Relaxed structures from a DFT study of these cases:
- a Si dangling bond (backed by one Ge, one O and one Si) with added F near the interface of HfO2/SiO2 on Si0.5Ge0.5(001) strained to Si
- a Si dangling bond (backed by one Ge, one O and one Si) near the interface of HfO2/SiO2 on Si0.5Ge0.5(001) strained to Si

They can include metastable forms and reference structures, such as a clean host or a free molecule. Learned potentials proposed many of the starting structures, and made any amorphous part.

A periodic cell (FGe40H4Hf33O130Si82, charge -1), relaxed in r2SCAN:
290
Lattice="10.8885 0 0 0 10.8885 0 1.0953 -0.3708 38.3968" pbc="T T T"
O 8.287 8.121 0.018
Si 9.444 9.26 0.145
Si 4.028 3.858 0.165
Si 4.029 9.41 0.223
Si 1.594 1.736 0.266
Si 1.958 7.04 0.252
Si 7.193 6.963 0.342
Si 7.479 1.79 0.428
Si 9.123 3.591 0.42
Si 0.191 8.104 1.439
Si 2.826 0.078 1.469
Si 5.641 2.732 1.531
Ge 5.581 8.2 1.546
Si 8.462 0.027 1.584
Si 8.311 5.397 1.638
Si 3.021 5.48 1.585
Ge 0.07 2.779 1.683
Si 4.246 1.358 2.893
Si 9.736 6.778 2.919
Ge 1.547 9.51 2.871
Ge 6.961 4.061 3.032
Ge 1.546 4.184 2.992
Ge 6.999 9.582 2.958
Ge 9.754 1.293 3.118
Ge 4.309 6.812 3.057
Si 2.905 2.7 4.298
Si 8.375 8.15 4.308
Si 5.57 0.02 4.354
Si 8.36 2.714 4.419
Si 11.006 5.469 4.393
Si 2.885 8.214 4.371
Ge 5.662 5.418 4.484
Ge 0.263 10.815 4.456
Ge 1.452 6.847 5.748
Ge 6.979 1.348 5.767
Ge 1.596 1.4 5.818
Ge 4.195 4.008 5.783
Si 9.711 4.075 5.803
Ge 7.06 6.859 5.837
Ge 9.657 9.507 5.796
Si 4.264 9.561 5.792
F 4.126 6.757 6.02
Si 3.056 5.669 7.052
Si 2.95 0.026 7.205
Si 8.369 0.045 7.184
Ge 5.613 2.705 7.201
Si 11.092 2.768 7.213
Si 8.397 5.447 7.206
Si 5.615 8.201 7.233
Ge 11.026 8.166 7.236
Ge 1.665 4.211 8.48
Si 9.721 1.387 8.57
Ge 6.986 4.115 8.608
Ge 1.57 9.548 8.609
Ge 7.047 9.552 8.587
Ge 4.263 1.373 8.664
Si 4.295 6.84 8.704
Ge 9.69 6.792 8.682
Ge 5.696 0.022 10.047
Si 11.016 -0.007 9.97
Si 8.351 2.711 9.974
Si 2.938 2.845 9.976
Ge 11.13 5.419 10.03
Si 5.615 5.452 10.05
Si 2.941 8.194 10.035
Si 8.364 8.212 10.053
Ge 1.562 1.392 11.234
Ge 9.646 4.088 11.399
Ge 6.992 6.822 11.421
Ge 1.578 6.856 11.448
Ge 4.31 9.543 11.44
Ge 7.044 1.404 11.507
Si 4.299 4.111 11.468
Si 9.698 9.554 11.458
Si 2.935 0.119 12.662
Ge 11.05 2.649 12.704
Si 2.976 5.517 12.832
Si 8.334 5.482 12.828
Si 11.061 8.201 12.825
Si 8.345 -0.037 12.924
Si 5.632 2.753 12.894
Ge 5.67 8.179 12.929
Ge 1.553 4.077 14.025
Ge 1.631 9.624 14.05
Si 4.258 1.327 14.183
Si 9.708 6.832 14.193
Ge 9.755 1.3 14.267
Ge 6.985 4.138 14.314
Ge 4.209 6.879 14.393
Ge 7.038 9.534 14.488
Si 2.644 2.518 15.383
Si 10.912 5.227 15.368
Si 0.555 0.203 15.526
Si 8.713 2.995 15.5
Si 3.275 8.795 15.541
Si 5.061 10.443 15.536
Si 5.855 5.778 15.657
Si 8.259 7.843 15.777
O 1.577 1.409 15.953
O 9.827 4.117 15.985
O 7.054 6.792 16.111
H 0.78 5.863 16.47
O 3.102 3.314 16.734
O 8.164 2.236 16.843
H 5.294 0.029 16.933
O 11.213 10.283 16.945
O 2.502 8.685 17.023
O 5.145 5.403 17.078
O 8.949 8.076 17.269
Si 1.301 9.374 17.883
Si 2.618 3.374 18.273
O 6.491 3.553 18.308
O 10.055 5.909 18.343
Si 7.881 2.726 18.351
O 1.093 3.969 18.396
Si 5.325 4.655 18.481
Si 9.814 7.502 18.519
O 11.249 8.246 18.57
O 9.255 3.464 18.847
O 2.706 1.893 18.898
O 3.836 4.21 18.981
Si 10.533 4.487 18.974
O 1.983 10.251 19.066
O 7.498 1.485 19.292
O 5.941 5.601 19.649
Si 2.096 0.767 19.861
O 9.027 7.747 19.956
O 0.597 1.299 20.233
O 6.702 10.071 20.318
Si 7.568 0.546 20.586
O 10.767 4.73 20.551
O 9.162 0.255 20.787
Si 6.411 5.194 21.145
O 2.964 0.599 21.213
Si 10.422 1.041 21.393
O 7.859 4.539 21.409
Si 9.227 7.995 21.548
Hf 6.031 8.8 21.643
O 5.316 4.155 21.782
O 6.412 6.664 21.857
O 10.397 8.955 21.919
O 7.105 1.216 21.975
O 3.286 5.762 21.997
O 10.058 2.422 22.242
Hf 9.75 4.471 22.151
O 4.177 8.236 22.217
O 9.353 6.585 22.406
O 7.889 8.574 22.386
O 2.875 3.15 22.509
Si 3.918 4.369 22.529
O 1.579 7.698 22.484
O 11.078 0.285 22.671
Si 3.044 7.189 22.703
O 5.427 10.278 22.907
Hf 3.175 1.039 23.123
O 11.321 4.819 23.477
Hf 0.722 9.237 23.455
O 2.614 9.958 23.62
Hf 7.616 6.642 23.665
Hf 6.608 0.855 23.863
O 4.932 1.963 23.913
O 1.617 1.817 24.071
O 6.5 5.013 24.149
O 3.868 4.606 24.186
Hf 10.463 1.543 24.293
O 8.436 1.985 24.338
O 8.889 4.871 24.283
O 3.378 7.212 24.378
O 5.912 7.622 24.376
Hf 1.873 3.831 24.505
Hf 4.47 9.198 24.455
O 11.493 7.831 24.991
Hf 10.46 6.036 25.065
O 8.764 7.46 25.119
O 10.661 10.601 25.063
O 6.25 10.153 25.221
Hf 7.533 3.611 25.34
Hf 5.071 5.929 25.314
O 3.746 0.34 25.386
O 11.027 3.078 25.59
O 1.411 5.484 25.798
O 6.609 1.675 25.875
Hf 4.572 2.201 26.052
O 2.747 3.012 26.229
O 5.618 4.015 26.258
Hf 2.188 7.32 26.34
O 3.746 8.777 26.36
O 6.732 6.273 26.65
O 3.79 6.027 26.835
O 9.821 5.998 26.938
O 8.629 9.772 26.854
Hf 6.844 -0.242 27.087
Hf 8.328 7.589 27.114
Hf 10.55 10.418 27.119
O 1.483 0.775 27.171
O 8.027 3.76 27.231
O 1.311 9.12 27.197
Hf 3.048 10.476 27.234
O 9.952 1.452 27.358
Hf 0.969 2.714 27.489
O 4.722 0.888 27.678
O 6.519 8.817 27.881
Hf 6.541 4.916 28.218
O 10.002 7.95 28.348
O 1.98 6.908 28.4
O 7.296 1.135 28.518
O 10.42 3.915 28.525
O 2.27 3.793 28.644
Hf 8.907 2.496 28.704
O 4.935 3.668 28.775
Hf 3.409 5.471 28.821
O 8.052 6.175 28.873
Hf 9.984 5.854 29.082
O 5.255 6.387 29.172
O 2.798 9.727 29.196
O 10.649 10.336 29.2
Hf 0.862 8.512 29.309
Hf 5.628 1.883 29.534
O 0.954 1.868 29.665
O 7.33 3.472 29.726
Hf 5.79 8.328 29.713
O 5.444 10.489 29.986
O 3.756 1.51 30.213
O 11.101 6.934 30.435
Hf 2.384 2.97 30.527
O 9.312 1.886 30.594
O 2.938 5.11 30.704
O 7.407 8.197 30.685
Hf 3.641 10.368 30.848
Hf 10.929 0.491 30.912
O 9.564 4.674 31.051
O 4.427 8.471 31.206
O 0.937 9.361 31.214
O 5.872 2.515 31.558
Hf 7.956 3.248 31.722
O 1.973 0.858 31.918
O 1.076 3.69 31.968
Si 10.598 4.505 32.275
Si 7.734 8.398 32.255
O 3.521 3.376 32.396
O 7.092 4.934 32.38
O 9.195 7.836 32.515
Hf 11.188 7.871 32.48
O 9.902 0.094 32.593
O 2.416 7.212 32.58
O 7.487 9.948 32.616
Si 4.856 2.601 32.839
Hf 2.536 5.183 32.789
O 7.822 1.698 32.93
O 11.257 5.813 32.943
O 3.233 9.835 33.014
O 6.52 7.59 33.07
Si 8.426 0.242 33.237
O 4.289 1.108 33.185
Si 2.772 0.474 33.31
O 4.744 5.942 33.254
Hf 4.075 7.949 33.289
O 9.768 3.585 33.362
Si 6.395 5.935 33.407
O 5.465 3.317 34.169
O 11.206 8.729 34.257
O 1.945 0.774 34.622
O 2.463 5.197 34.74
O 7.206 5.832 34.812
O 8.271 0.058 34.853
Si 9.996 3.429 35.035
O 3.435 7.607 35.133
O 11.527 2.877 35.349
O 8.797 2.5 35.547
O 9.274 7.462 35.545
O 3.504 2.539 35.621
O 9.657 4.911 35.562
Si 5.131 2.798 35.705
Si 10.767 8.14 35.695
O 6.21 1.561 35.824
Si 1.974 1.954 35.752
Si 8.505 6.053 35.783
Si 2.457 6.445 35.772
Si 7.822 1.232 35.875
O 11.835 6.972 36.024
O 5.464 3.797 36.944
O 10.83 9.21 36.937
O 1.879 1.258 37.203
O 2.869 5.871 37.229
O 7.886 5.965 37.273
O 8.172 0.762 37.363
H 5.737 9.574 37.371
H 10.704 3.582 37.47
O 4.004 7.921 38.186
O 3.93 2.382 38.365

A periodic cell (FGe40H4Hf33O130Si82, charge -1), relaxed in r2SCAN:
290
Lattice="10.8885 0 0 0 10.8885 0 1.0953 -0.3708 38.3968" pbc="T T T"
O 8.3 8.109 0.018
Si 9.448 9.258 0.139
Si 4.027 3.854 0.159
Si 1.959 7.046 0.247
Si 4.023 9.424 0.229
Si 1.592 1.732 0.267
Si 7.2 6.956 0.341
Si 7.475 1.795 0.432
Si 9.108 3.601 0.437
Si 0.188 8.098 1.438
Si 2.821 0.082 1.493
Si 5.636 2.743 1.536
Ge 5.59 8.21 1.527
Si 8.464 0.026 1.57
Si 3.02 5.479 1.573
Ge 0.069 2.784 1.674
Si 8.295 5.399 1.673
Si 4.243 1.379 2.903
Si 9.744 6.779 2.932
Ge 1.524 9.508 2.885
Ge 7.005 9.582 2.942
Ge 1.55 4.186 2.975
Ge 4.307 6.828 3.033
Ge 9.744 1.301 3.106
Ge 6.919 4.078 3.065
Si 5.572 0.017 4.324
Si 2.911 2.737 4.312
Si 8.365 8.147 4.302
Si 8.355 2.723 4.415
Si 0.159 5.479 4.391
Si 2.91 8.221 4.353
Ge 5.631 5.478 4.502
Ge 0.242 10.825 4.463
Ge 6.972 1.335 5.743
Ge 1.545 6.842 5.743
Ge 1.605 1.402 5.811
Ge 4.183 4.084 5.811
Si 9.724 4.09 5.78
Ge 7.053 6.863 5.844
Ge 9.657 9.484 5.8
Si 4.263 9.56 5.76
Si 2.942 0.012 7.195
Si 8.34 0.017 7.181
Ge 5.603 2.691 7.173
Si 11.049 2.724 7.19
Si 8.392 5.405 7.207
Si 2.851 5.49 7.182
Ge 11.062 8.148 7.226
Si 5.571 8.204 7.192
Si 9.703 1.347 8.572
Ge 4.248 1.374 8.644
Ge 7.006 4.005 8.598
Ge 1.546 4.094 8.582
Si 4.172 6.828 8.564
Ge 7.012 9.544 8.595
Ge 1.552 9.564 8.607
Ge 9.692 6.795 8.663
F 6.808 6.68 8.773
Si 5.739 5.598 9.854
Ge 5.678 0.033 10.042
Si 11.018 -0.001 9.978
Si 8.353 2.655 9.99
Si 2.983 2.848 10.013
Si 2.908 8.18 9.988
Ge 11.086 5.439 10.065
Si 8.362 8.208 10.073
Ge 1.572 1.396 11.23
Ge 9.616 4.074 11.411
Si 4.394 4.206 11.378
Ge 4.303 9.511 11.41
Ge 7.033 1.385 11.527
Ge 6.989 6.827 11.489
Ge 1.587 6.852 11.452
Si 9.701 9.56 11.458
Si 2.934 0.097 12.643
Ge 11.059 2.654 12.701
Si 3.01 5.505 12.803
Si 11.061 8.201 12.823
Si 8.347 -0.045 12.936
Si 5.616 2.782 12.86
Si 8.324 5.469 12.867
Ge 5.668 8.197 12.956
Ge 1.568 4.088 14.011
Ge 1.634 9.619 14.049
Si 4.258 1.329 14.148
Si 9.718 6.83 14.2
Ge 9.761 1.304 14.26
Ge 6.973 4.114 14.333
Ge 4.202 6.881 14.392
Ge 7.037 9.549 14.513
Si 2.648 2.516 15.363
Si 10.925 5.225 15.369
Si 0.558 0.204 15.52
Si 8.721 2.989 15.504
Si 3.28 8.798 15.543
Si 5.055 10.465 15.537
Si 5.852 5.777 15.653
Si 8.259 7.841 15.778
O 1.58 1.411 15.941
O 9.835 4.116 15.982
O 7.059 6.784 16.104
H 0.797 5.847 16.477
O 3.112 3.306 16.72
H 5.262 0.074 16.93
O 8.193 2.219 16.852
O 11.216 10.29 16.943
O 2.504 8.69 17.025
O 5.141 5.417 17.08
O 8.945 8.071 17.273
Si 1.3 9.377 17.882
Si 7.894 2.728 18.349
Si 2.63 3.365 18.259
O 6.511 3.565 18.283
O 10.065 5.906 18.345
O 1.106 3.965 18.393
Si 5.334 4.654 18.471
Si 9.817 7.498 18.517
O 11.248 8.249 18.568
O 2.712 1.884 18.885
O 9.267 3.463 18.854
O 3.849 4.194 18.973
Si 10.547 4.484 18.971
O 1.979 10.248 19.072
O 7.492 1.5 19.301
O 5.945 5.593 19.648
Si 2.1 0.767 19.857
O 9.031 7.742 19.957
O 0.606 1.308 20.233
O 6.707 10.074 20.318
O 10.78 4.728 20.55
Si 7.573 0.55 20.585
O 9.168 0.26 20.78
Si 6.414 5.191 21.144
O 2.97 0.603 21.209
Si 10.428 1.044 21.388
O 7.863 4.54 21.411
Si 9.23 7.993 21.547
Hf 6.035 8.8 21.637
O 5.32 4.151 21.783
O 6.412 6.661 21.855
O 10.397 8.956 21.92
O 7.113 1.214 21.979
O 3.29 5.762 21.995
Hf 9.757 4.472 22.144
O 10.061 2.422 22.242
O 4.182 8.237 22.22
O 9.359 6.584 22.408
O 7.89 8.57 22.384
O 2.876 3.151 22.508
Si 3.921 4.368 22.527
O 1.583 7.698 22.481
O 11.084 0.286 22.667
Si 3.047 7.188 22.7
O 5.432 10.276 22.904
Hf 3.176 1.04 23.118
O 11.323 4.82 23.476
Hf 0.725 9.238 23.452
O 2.618 9.959 23.617
Hf 7.617 6.637 23.661
Hf 6.61 0.853 23.862
O 4.934 1.961 23.911
O 1.62 1.816 24.07
O 6.502 5.01 24.15
O 3.871 4.605 24.185
Hf 10.465 1.543 24.287
O 8.439 1.983 24.339
O 8.891 4.869 24.283
O 3.378 7.21 24.376
O 5.914 7.618 24.375
Hf 4.473 9.195 24.45
Hf 1.875 3.831 24.503
O 11.495 7.831 24.988
Hf 10.461 6.036 25.061
O 8.763 7.458 25.116
O 10.662 10.601 25.06
O 6.252 10.15 25.22
Hf 7.536 3.61 25.339
Hf 5.073 5.927 25.313
O 3.748 0.34 25.386
O 11.028 3.078 25.587
O 1.411 5.484 25.796
O 6.611 1.673 25.875
Hf 4.573 2.201 26.048
O 2.748 3.012 26.228
O 5.62 4.014 26.259
Hf 2.188 7.32 26.336
O 3.747 8.776 26.356
O 6.732 6.273 26.651
O 3.791 6.026 26.834
O 9.821 5.997 26.936
O 8.631 9.771 26.851
Hf 6.847 -0.243 27.084
Hf 8.329 7.587 27.11
Hf 10.552 10.419 27.115
O 1.484 0.775 27.169
O 8.029 3.759 27.231
O 1.311 9.12 27.194
Hf 3.05 10.475 27.23
O 9.953 1.452 27.356
Hf 0.969 2.714 27.484
O 4.723 0.889 27.678
O 6.521 8.817 27.88
Hf 6.54 4.914 28.217
O 10.002 7.947 28.346
O 1.979 6.908 28.397
O 7.297 1.134 28.517
O 10.421 3.914 28.524
O 2.27 3.793 28.642
Hf 8.908 2.495 28.703
O 4.934 3.668 28.777
Hf 3.409 5.472 28.819
O 8.053 6.173 28.873
Hf 9.985 5.853 29.078
O 5.255 6.387 29.171
O 2.799 9.725 29.193
O 10.649 10.335 29.197
Hf 0.862 8.511 29.305
Hf 5.628 1.881 29.531
O 0.954 1.867 29.664
O 7.329 3.469 29.726
Hf 5.791 8.327 29.711
O 5.443 10.488 29.985
O 3.757 1.508 30.213
O 11.1 6.933 30.434
Hf 2.385 2.97 30.522
O 9.311 1.883 30.594
O 2.936 5.111 30.702
O 7.408 8.199 30.685
Hf 3.64 10.365 30.845
Hf 10.928 0.489 30.909
O 9.564 4.67 31.051
O 4.428 8.469 31.204
O 0.938 9.359 31.211
O 5.873 2.511 31.557
Hf 7.956 3.244 31.72
O 1.973 0.855 31.916
O 1.078 3.687 31.966
Si 10.599 4.501 32.272
Si 7.735 8.397 32.256
O 3.522 3.376 32.391
O 7.095 4.929 32.385
O 9.195 7.832 32.515
Hf 11.189 7.867 32.473
O 9.903 0.092 32.593
O 2.416 7.21 32.577
O 7.488 9.945 32.623
Si 4.855 2.6 32.836
Hf 2.536 5.182 32.784
O 7.823 1.696 32.932
O 11.258 5.809 32.94
O 3.234 9.834 33.012
O 6.521 7.587 33.07
Si 8.429 0.241 33.239
O 4.287 1.109 33.188
Si 2.771 0.473 33.308
O 4.745 5.94 33.253
Hf 4.077 7.948 33.283
O 9.774 3.577 33.36
Si 6.395 5.933 33.408
O 5.46 3.318 34.166
O 11.206 8.725 34.254
O 1.941 0.772 34.62
O 2.464 5.195 34.738
O 7.204 5.832 34.817
O 8.277 0.061 34.858
Si 9.997 3.426 35.032
O 3.436 7.608 35.13
O 11.523 2.872 35.361
O 8.793 2.506 35.55
O 9.272 7.462 35.548
O 3.5 2.537 35.622
O 9.663 4.913 35.551
Si 5.127 2.795 35.699
Si 10.767 8.137 35.69
O 6.206 1.559 35.816
Si 1.972 1.948 35.752
Si 8.508 6.05 35.78
Si 2.459 6.446 35.766
Si 7.819 1.237 35.873
O 11.836 6.97 36.024
O 5.461 3.794 36.94
O 10.831 9.208 36.933
O 1.883 1.247 37.203
O 2.876 5.878 37.224
O 7.901 5.948 37.276
O 8.156 0.778 37.367
H 5.721 9.602 37.378
H 10.666 3.63 37.488
O 3.997 7.936 38.192
O 3.936 2.369 38.367

A periodic cell (FGe40H4Hf33O130Si82, charge +1), relaxed in r2SCAN:
290
Lattice="10.8885 0 0 0 10.8885 0 1.0953 -0.3708 38.3968" pbc="T T T"
O 2.822 2.783 0.015
Si 4.016 3.89 0.139
O 8.28 8.15 0.057
Si 9.437 9.29 0.116
Si 1.947 7.074 0.221
Si 4.011 9.465 0.206
Si 1.574 1.765 0.251
Si 7.18 6.987 0.318
Si 7.469 1.824 0.406
Si 9.103 3.635 0.416
Si 0.175 8.126 1.414
Si 2.812 0.123 1.474
Si 5.631 2.78 1.513
Ge 5.576 8.251 1.509
Si 8.463 0.064 1.555
Si 8.271 5.426 1.647
Si 3.007 5.514 1.56
Ge 0.051 2.812 1.665
Si 4.233 1.424 2.876
Si 9.713 6.811 2.894
Ge 1.514 9.543 2.852
Ge 6.992 9.626 2.921
Ge 6.915 4.101 3.049
Ge 1.531 4.221 2.956
Ge 4.297 6.866 3.008
Ge 9.732 1.337 3.101
Si 5.569 0.081 4.298
Si 2.9 2.776 4.289
Si 10.993 5.502 4.35
Si 8.356 8.189 4.276
Si 2.896 8.255 4.32
Ge 0.242 -0.032 4.437
Si 8.341 2.752 4.415
Ge 5.618 5.506 4.467
Ge 1.471 6.892 5.667
Si 4.242 9.626 5.706
Ge 1.598 1.438 5.784
Ge 6.953 1.385 5.76
Ge 4.18 4.128 5.785
Si 9.705 4.117 5.786
Ge 7.044 6.879 5.811
Ge 9.642 9.529 5.769
Si 2.771 5.527 7.078
Si 5.613 8.301 7.098
Si 8.336 0.042 7.169
Si 2.94 0.055 7.172
Ge 5.588 2.759 7.196
Si 11.057 2.752 7.185
Si 8.392 5.472 7.205
Ge 11.035 8.188 7.192
Si 3.964 7.128 8.266
Si 9.726 1.345 8.565
Ge 4.27 1.376 8.638
Ge 7.099 4.018 8.602
Ge 1.565 4.123 8.582
Ge 7.022 9.546 8.593
Ge 1.529 9.606 8.568
Ge 9.712 6.807 8.651
F 4.854 5.981 9.267
Ge 5.692 0.031 10.042
Si 11.01 -0.01 9.987
Si 8.414 2.636 10.016
Si 2.971 2.804 10.005
Si 8.373 8.188 10.035
Si 2.883 8.253 9.985
Ge 11.085 5.431 10.066
Si 5.941 5.112 10.335
Ge 1.58 1.359 11.259
Ge 9.666 4.048 11.443
Ge 1.62 6.824 11.425
Ge 4.334 9.509 11.411
Ge 7.067 1.35 11.532
Ge 7.077 6.806 11.492
Si 9.709 9.516 11.463
Si 4.333 3.981 11.583
Si 2.965 0.068 12.671
Ge 11.081 2.615 12.737
Si 3.018 5.491 12.836
Si 11.096 8.161 12.822
Si 8.365 -0.088 12.943
Si 8.386 5.435 12.907
Ge 5.673 8.147 12.936
Si 5.679 2.651 12.991
Ge 1.595 4.049 14.032
Ge 1.65 9.591 14.055
Si 4.274 1.245 14.236
Si 9.772 6.801 14.231
Ge 9.768 1.26 14.277
Ge 7.01 4.091 14.373
Ge 4.226 6.847 14.405
Ge 7.054 9.488 14.503
Si 2.667 2.485 15.406
Si 10.971 5.19 15.406
Si 0.566 0.164 15.536
Si 8.753 2.948 15.543
Si 3.276 8.751 15.564
Si 5.081 10.373 15.582
Si 5.865 5.745 15.685
Si 8.293 7.807 15.797
O 1.574 1.386 15.931
O 9.88 4.071 15.974
O 7.087 6.749 16.079
H 0.854 5.811 16.501
O 3.104 3.295 16.739
O 8.22 2.173 16.868
O 11.228 10.238 16.934
H 5.334 -0.048 16.973
O 2.499 8.638 17.023
O 5.124 5.426 17.089
O 8.964 8.056 17.272
Si 1.309 9.342 17.907
O 6.524 3.572 18.192
Si 2.627 3.35 18.294
O 10.068 5.884 18.315
Si 7.89 2.717 18.365
O 1.106 3.956 18.4
Si 5.344 4.64 18.482
Si 9.821 7.47 18.541
O 11.256 8.215 18.573
O 9.268 3.452 18.84
O 2.71 1.859 18.882
O 3.862 4.174 18.976
Si 10.546 4.475 18.994
O 2.002 10.234 19.055
O 7.438 1.518 19.317
O 5.972 5.566 19.642
Si 2.105 0.747 19.875
O 9.024 7.719 19.953
O 0.605 1.276 20.224
O 6.693 10.07 20.311
Si 7.556 0.543 20.593
O 10.773 4.74 20.555
O 9.159 0.27 20.736
O 2.975 0.582 21.215
Si 6.421 5.187 21.157
Si 10.415 1.036 21.382
O 7.867 4.526 21.402
Si 9.228 7.991 21.55
Hf 6.026 8.807 21.657
O 5.318 4.151 21.778
O 6.421 6.665 21.844
O 10.408 8.951 21.88
O 7.118 1.2 21.99
O 3.288 5.755 21.989
O 10.058 2.422 22.221
Hf 9.751 4.467 22.167
O 4.172 8.231 22.191
O 9.352 6.583 22.404
O 7.896 8.58 22.38
O 2.882 3.141 22.501
Si 3.919 4.364 22.528
O 1.577 7.692 22.473
O 11.052 0.276 22.664
Si 3.043 7.185 22.691
O 5.412 10.287 22.91
Hf 3.182 1.036 23.134
Hf 0.718 9.23 23.442
O 11.323 4.82 23.473
O 2.605 9.953 23.614
Hf 7.616 6.649 23.668
Hf 6.607 0.852 23.878
O 4.936 1.969 23.918
O 1.611 1.812 24.058
O 6.5 5.02 24.143
O 3.866 4.605 24.183
Hf 10.458 1.538 24.288
O 8.434 1.989 24.334
O 8.89 4.87 24.273
O 3.377 7.213 24.367
O 5.908 7.63 24.357
Hf 1.872 3.829 24.502
Hf 4.46 9.199 24.457
O 11.491 7.829 24.98
Hf 10.459 6.035 25.065
O 8.764 7.462 25.116
O 10.658 10.6 25.058
O 6.241 10.152 25.226
Hf 7.53 3.614 25.337
Hf 5.067 5.933 25.307
O 3.737 0.345 25.374
O 11.023 3.079 25.582
O 1.408 5.482 25.795
O 6.61 1.677 25.881
Hf 4.571 2.21 26.053
O 2.741 3.011 26.225
O 5.615 4.02 26.251
Hf 2.181 7.322 26.334
O 3.739 8.779 26.356
O 6.726 6.279 26.642
O 3.787 6.032 26.831
O 8.623 9.775 26.849
O 9.815 5.998 26.936
Hf 6.838 -0.243 27.091
Hf 8.322 7.594 27.11
Hf 10.542 10.424 27.112
O 1.474 0.78 27.17
O 8.021 3.764 27.229
O 1.301 9.123 27.189
Hf 3.038 10.481 27.224
O 9.943 1.457 27.352
Hf 0.959 2.719 27.481
O 4.712 0.891 27.675
O 6.518 8.813 27.881
Hf 6.531 4.921 28.212
O 9.996 7.95 28.343
O 1.965 6.906 28.393
O 7.288 1.135 28.521
O 10.411 3.917 28.527
O 2.262 3.794 28.642
Hf 8.897 2.499 28.698
O 4.926 3.667 28.766
Hf 3.399 5.475 28.812
O 8.045 6.178 28.87
Hf 9.976 5.859 29.073
O 5.246 6.388 29.171
O 2.788 9.726 29.184
O 10.639 10.339 29.196
Hf 0.855 8.518 29.297
Hf 5.618 1.885 29.524
O 0.943 1.871 29.668
O 7.317 3.474 29.723
Hf 5.786 8.328 29.709
O 5.427 10.483 29.977
O 3.749 1.511 30.22
O 11.087 6.945 30.439
Hf 2.374 2.972 30.52
O 9.296 1.888 30.596
O 2.926 5.119 30.701
O 7.403 8.209 30.687
Hf 3.624 10.366 30.834
Hf 10.916 0.496 30.904
O 9.552 4.675 31.055
O 4.418 8.471 31.206
O 0.94 9.369 31.207
O 5.868 2.511 31.558
Hf 7.945 3.25 31.709
O 1.964 0.868 31.922
O 1.071 3.698 31.969
Si 10.592 4.513 32.27
Si 7.726 8.413 32.255
O 3.515 3.387 32.393
O 7.087 4.936 32.387
O 9.185 7.852 32.531
Hf 11.177 7.875 32.453
O 9.896 0.098 32.598
O 2.406 7.221 32.58
O 7.473 9.96 32.628
Si 4.847 2.61 32.83
Hf 2.527 5.193 32.771
O 11.247 5.821 32.943
O 7.821 1.717 32.953
O 3.233 9.848 33.016
O 6.511 7.599 33.069
Si 8.421 0.254 33.234
O 4.279 1.13 33.218
Si 2.767 0.484 33.306
O 4.735 5.95 33.257
Hf 4.071 7.961 33.267
O 9.772 3.592 33.37
Si 6.385 5.946 33.397
O 5.452 3.335 34.164
O 11.215 8.729 34.251
O 1.939 0.787 34.625
O 2.445 5.206 34.739
O 7.196 5.846 34.813
O 8.27 0.073 34.861
Si 9.99 3.444 35.026
O 3.432 7.626 35.135
O 11.514 2.892 35.382
O 8.797 2.522 35.577
O 9.654 4.924 35.573
O 9.271 7.478 35.566
Si 1.964 1.97 35.74
O 3.494 2.556 35.654
Si 5.12 2.815 35.684
Si 2.454 6.464 35.747
Si 10.771 8.148 35.676
O 6.201 1.586 35.838
Si 8.501 6.066 35.762
Si 7.813 1.254 35.859
O 11.839 6.996 36.064
O 5.448 3.818 36.938
O 10.815 9.232 36.926
O 1.868 1.274 37.208
O 2.882 5.894 37.219
O 7.884 5.98 37.269
O 8.141 0.788 37.367
H 5.716 9.639 37.363
H 10.694 3.687 37.491
O 3.977 7.98 38.205
